Relaxed surfaces of CrCuO2 (R-3m)

Miller indices refer to the conventional cell with roughly a = 3.0 Å, c = 17.1 Å. A slab's termination, or an adsorbate's site, needn't be the most stable one. Unless it was free, the lattice is the bulk crystal's, which may come from another functional.

A (01-12) slab (8 Cr, 8 Cu and 16 O atoms), relaxed in RPBE:
32
Lattice="6.0725 0 0 0 6.002 0 0 0 22.8977" pbc="T T F"
O 4.022 0.042 7.224
O 4.022 3.043 7.224
Cu 2.239 0.038 7.755
Cr 5.119 1.544 7.787
Cu 2.239 3.039 7.755
Cr 5.119 4.545 7.787
O 0.401 0.041 8.185
O 0.401 3.042 8.185
O 4.826 1.484 9.7
O 4.826 4.485 9.7
Cu 3.01 1.484 10.185
Cr 0.012 2.983 10.181
Cu 3.01 4.485 10.185
Cr 0.012 5.984 10.181
O 1.225 1.484 10.742
O 1.225 4.485 10.742
O 5.615 0.017 12.156
O 5.615 3.018 12.156
Cu 3.829 0.016 12.713
Cr 0.755 1.519 12.716
Cu 3.829 3.017 12.713
Cr 0.755 4.52 12.716
O 2.014 0.016 13.198
O 2.014 3.017 13.198
O 0.366 1.46 14.712
O 0.366 4.461 14.712
Cu 4.601 1.463 15.143
Cr 1.721 2.957 15.111
Cu 4.601 4.464 15.143
Cr 1.721 5.958 15.111
O 2.818 1.458 15.674
O 2.818 4.459 15.674

A (01-12) slab with O added as an adsorbate (8 Cr, 8 Cu and 17 O atoms, net moment 2 μB), relaxed in RPBE with the first 18 atoms held:
33
Lattice="0 6.002 0 -6.0725 0 0 0 0 22.8977" pbc="T T F"
O -2.05 0.042 5.974
O -2.05 3.043 5.974
Cu -3.833 0.038 6.505
Cr -0.954 1.544 6.537
Cu -3.833 3.039 6.505
Cr -0.954 4.545 6.537
O -5.671 0.041 6.935
O -5.671 3.042 6.935
O -1.247 1.484 8.45
O -1.247 4.485 8.45
Cu -3.062 1.484 8.935
Cr -6.06 2.983 8.931
Cu -3.062 4.485 8.935
Cr -6.06 5.984 8.931
O -4.847 1.484 9.492
O -4.847 4.485 9.492
O -0.458 0.017 10.906
O -0.458 3.018 10.906
Cu -2.241 0.025 11.441
Cu -2.272 3.016 11.436
Cr -5.289 1.551 11.45
Cr -5.291 4.487 11.468
O -4.054 0.026 11.938
O -4.072 3.017 11.952
O -5.688 1.525 13.45
O -5.7 4.472 13.461
Cu -1.478 1.564 13.81
Cu -1.485 4.428 13.82
Cr -4.376 5.989 13.825
O -3.27 1.541 14.319
Cr -4.494 2.982 14.264
O -3.278 4.439 14.314
O -5.144 2.989 15.704

A (01-12) slab with CO added as an adsorbate (1 C, 8 Cr, 8 Cu and 17 O atoms), relaxed in RPBE with the first 18 atoms held:
34
Lattice="0 6.002 0 -6.0725 0 0 0 0 22.8977" pbc="T T F"
O -2.05 0.042 5.974
O -2.05 3.043 5.974
Cu -3.833 0.038 6.505
Cr -0.954 1.544 6.537
Cu -3.833 3.039 6.505
Cr -0.954 4.545 6.537
O -5.671 0.041 6.935
O -5.671 3.042 6.935
O -1.247 1.484 8.45
O -1.247 4.485 8.45
Cu -3.062 1.484 8.935
Cr -6.06 2.983 8.931
Cu -3.062 4.485 8.935
Cr -6.06 5.984 8.931
O -4.847 1.484 9.492
O -4.847 4.485 9.492
O -0.458 0.017 10.906
O -0.458 3.018 10.906
Cu -2.26 3.063 11.364
Cu -2.262 5.979 11.361
Cr -5.321 1.518 11.477
Cr -5.312 4.519 11.467
O -4.045 0.014 11.919
O -4.045 3.02 11.918
O -5.637 1.462 13.471
O -5.633 4.465 13.476
Cr -4.26 2.939 13.835
Cr -4.26 5.985 13.838
Cu -1.377 4.463 13.935
O -3.14 1.463 14.37
O -3.165 4.463 14.401
Cu -1.195 1.469 14.755
C -0.752 1.475 16.534
O -0.626 1.483 17.678

A (01-12) slab with CO added as an adsorbate (1 C, 8 Cr, 8 Cu and 17 O atoms), relaxed in RPBE with the first 18 atoms held:
34
Lattice="0 6.002 0 -6.0725 0 0 0 0 22.8977" pbc="T T F"
O -2.05 0.042 5.974
O -2.05 3.043 5.974
Cu -3.833 0.038 6.505
Cr -0.954 1.544 6.537
Cu -3.833 3.039 6.505
Cr -0.954 4.545 6.537
O -5.671 0.041 6.935
O -5.671 3.042 6.935
O -1.247 1.484 8.45
O -1.247 4.485 8.45
Cu -3.062 1.484 8.935
Cr -6.06 2.983 8.931
Cu -3.062 4.485 8.935
Cr -6.06 5.984 8.931
O -4.847 1.484 9.492
O -4.847 4.485 9.492
O -0.458 0.017 10.906
O -0.458 3.018 10.906
Cu -2.245 3.021 11.447
Cu -2.255 0.015 11.47
Cr -5.309 1.506 11.471
Cr -5.308 4.534 11.459
O -4.062 3.022 11.93
O -4.06 0.015 12.013
O -5.719 4.471 13.448
O -5.723 1.483 13.458
Cr -4.352 2.974 13.836
Cu -1.487 1.481 13.86
Cu -1.486 4.476 13.851
Cr -4.447 5.978 14.001
O -3.259 1.496 14.392
O -3.259 4.457 14.385
C -4.969 5.971 15.985
O -5.194 5.966 17.109

A (01-12) slab with CO added as an adsorbate (1 C, 8 Cr, 8 Cu and 17 O atoms), relaxed in RPBE with the first 18 atoms held:
34
Lattice="0 6.002 0 -6.0725 0 0 0 0 22.8977" pbc="T T F"
O -2.05 0.042 5.974
O -2.05 3.043 5.974
Cu -3.833 0.038 6.505
Cr -0.954 1.544 6.537
Cu -3.833 3.039 6.505
Cr -0.954 4.545 6.537
O -5.671 0.041 6.935
O -5.671 3.042 6.935
O -1.247 1.484 8.45
O -1.247 4.485 8.45
Cu -3.062 1.484 8.935
Cr -6.06 2.983 8.931
Cu -3.062 4.485 8.935
Cr -6.06 5.984 8.931
O -4.847 1.484 9.492
O -4.847 4.485 9.492
O -0.458 0.017 10.906
O -0.458 3.018 10.906
Cu -2.242 0.019 11.47
Cr -5.316 1.518 11.467
Cu -2.242 3.02 11.466
Cr -5.317 4.521 11.466
O -4.058 3.02 11.946
O -4.058 0.019 11.956
O -5.701 1.468 13.462
O -5.701 4.467 13.461
Cu -1.468 1.471 13.886
Cr -4.343 2.965 13.859
Cu -1.467 4.466 13.885
Cr -4.352 5.966 13.87
O -3.248 1.467 14.426
O -3.247 4.464 14.425
C -5.741 5.935 17.313
O -0.094 5.944 18.37

A (01-12) slab with CO added as an adsorbate (1 C, 8 Cr, 8 Cu and 17 O atoms), relaxed in RPBE with the first 18 atoms held:
34
Lattice="0 6.002 0 -6.0725 0 0 0 0 22.8977" pbc="T T F"
O -2.05 0.042 5.974
O -2.05 3.043 5.974
Cu -3.833 0.038 6.505
Cr -0.954 1.544 6.537
Cu -3.833 3.039 6.505
Cr -0.954 4.545 6.537
O -5.671 0.041 6.935
O -5.671 3.042 6.935
O -1.247 1.484 8.45
O -1.247 4.485 8.45
Cu -3.062 1.484 8.935
Cr -6.06 2.983 8.931
Cu -3.062 4.485 8.935
Cr -6.06 5.984 8.931
O -4.847 1.484 9.492
O -4.847 4.485 9.492
O -0.458 0.017 10.906
O -0.458 3.018 10.906
Cu -2.242 0.019 11.467
Cr -5.317 1.519 11.467
Cu -2.242 3.02 11.468
Cr -5.317 4.52 11.467
O -4.058 0.019 11.948
O -4.058 3.02 11.95
O -5.698 1.466 13.463
O -5.698 4.467 13.463
Cu -1.464 1.466 13.891
Cr -4.345 2.965 13.865
Cu -1.465 4.47 13.89
Cr -4.343 5.966 13.862
O -3.246 1.464 14.425
O -3.246 4.467 14.426
O -5.768 3.117 17.566
C -0.152 3.402 18.571
